Relaxed structures: Sr3Y4O9

In Sr3Y4O9, a fraction x of the Sr atoms was replaced by Ba. Every composition used one cell of 16 atoms with 3 of these sites, and the atoms and the lattice relaxed.

Sr3Y4O9 (R3), relaxed in r2SCAN:
{"group": "R3", "cell": {"a": 5.95, "c": 25.244}, "sites": [["O", "9b", 0.0241, 0.6247, 0.0357], ["O", "9b", 0.0749, 0.3456, 0.4778], ["O", "9b", 0.0768, 0.7371, 0.9186], ["Sr", "3a", 0, 0, 0.1714], ["Sr", "3a", 0, 0, 0.5657], ["Sr", "3a", 0, 0, 0.9996], ["Y", "3a", 0, 0, 0.3048], ["Y", "3a", 0, 0, 0.43], ["Y", "3a", 0, 0, 0.7427], ["Y", "3a", 0, 0, 0.8689]]}

BaSr2Y4O9 (R3), relaxed in PBEsol:
{"group": "R3", "cell": {"a": 5.958, "c": 25.167}, "sites": [["Ba", "3a", 0, 0, 0.0043], ["O", "9b", 0.0226, 0.5943, 0.0348], ["O", "9b", 0.0715, 0.3467, 0.4775], ["O", "9b", 0.0746, 0.7329, 0.9174], ["Sr", "3a", 0, 0, 0.173], ["Sr", "3a", 0, 0, 0.5661], ["Y", "3a", 0, 0, 0.3041], ["Y", "3a", 0, 0, 0.4302], ["Y", "3a", 0, 0, 0.7438], ["Y", "3a", 0, 0, 0.8691]]}

Ba2SrY4O9 (R3), relaxed in PBEsol:
{"group": "R3", "cell": {"a": 5.997, "c": 25.3}, "sites": [["Ba", "3a", 0, 0, 0.8333], ["Ba", "3a", 0, 0, 0.9971], ["O", "9b", 0.0073, 0.6003, 0.4147], ["O", "9b", 0.0114, 0.4348, 0.8547], ["O", "9b", 0.0895, 0.7337, 0.2977], ["Sr", "3a", 0, 0, 0.4361], ["Y", "3a", 0, 0, 0.1296], ["Y", "3a", 0, 0, 0.2559], ["Y", "3a", 0, 0, 0.5709], ["Y", "3a", 0, 0, 0.6963]]}
